Relaxed structures: P63mc CdSe(10-10) on Fm-3m SrSe(100)

3 cells of CdSe(10-10) on 5 of SrSe(100), with [1-210] along [011]; the film is strained by +4.5% and +2.1% in the plane and −3.1% along its normal. The learned potential PET-MAD placed the film on the substrate, for up to three pairs of terminations. DFT then relaxed up to 6 Å on each side of the interface, with the rest of the substrate held and the rest of the film rigid, and the same atoms of each slab alone.

The strained slab of P63mc CdSe(10-10) alone (36 Cd and 36 Se atoms), relaxed in r2SCAN+rVV10:
72
Lattice="4.4203 0 0 0 22.1013 0 0 0 33.6" pbc="T T F"
Se 1.419 3.36 7.039
Se 1.42 10.729 7.039
Se 1.419 18.096 7.039
Cd 1.417 0.929 7.785
Cd 1.416 8.297 7.786
Cd 1.417 15.665 7.786
Cd 3.63 4.122 8.266
Se 3.627 6.926 8.285
Cd 3.631 11.489 8.266
Se 3.628 14.293 8.285
Cd 3.63 18.856 8.266
Se 3.627 21.659 8.285
Cd 3.63 0.482 10.807
Se 3.626 3.181 10.795
Cd 3.63 7.85 10.807
Se 3.626 10.549 10.795
Cd 3.63 15.217 10.807
Se 3.626 17.917 10.795
Cd 1.416 4.136 11.942
Se 1.418 6.846 11.916
Cd 1.416 11.503 11.942
Se 1.418 14.213 11.916
Cd 1.416 18.87 11.942
Se 1.418 21.58 11.916
Cd 1.418 0.452 14.391
Se 1.416 3.161 14.418
Cd 1.418 7.819 14.391
Se 1.416 10.529 14.418
Cd 1.418 15.186 14.391
Se 1.416 17.896 14.418
Se 3.628 6.846 15.547
Se 3.628 14.213 15.547
Se 3.628 21.58 15.547
Cd 3.626 4.136 15.573
Cd 3.626 11.503 15.573
Cd 3.626 18.87 15.573
Cd 3.628 0.452 18.022
Se 3.626 3.161 18.049
Cd 3.628 7.819 18.022
Se 3.626 10.529 18.049
Cd 3.628 15.186 18.022
Se 3.626 17.896 18.049
Cd 1.416 4.136 19.204
Se 1.418 6.846 19.178
Cd 1.416 11.503 19.204
Se 1.418 14.213 19.178
Cd 1.416 18.87 19.204
Se 1.418 21.58 19.178
Cd 1.418 0.452 21.652
Se 1.416 3.161 21.68
Cd 1.418 7.819 21.652
Se 1.416 10.529 21.68
Cd 1.418 15.186 21.652
Se 1.416 17.896 21.68
Cd 3.628 4.165 22.79
Se 3.627 6.865 22.803
Cd 3.628 11.532 22.79
Se 3.627 14.232 22.803
Cd 3.628 18.899 22.79
Se 3.627 21.599 22.803
Cd 3.63 0.439 25.33
Se 3.626 3.242 25.313
Cd 3.63 7.806 25.33
Se 3.626 10.609 25.313
Cd 3.63 15.173 25.33
Se 3.626 17.976 25.313
Cd 1.416 4.616 25.813
Cd 1.416 11.983 25.813
Cd 1.416 19.35 25.813
Se 1.419 7.048 26.561
Se 1.419 14.415 26.561
Se 1.419 21.782 26.561
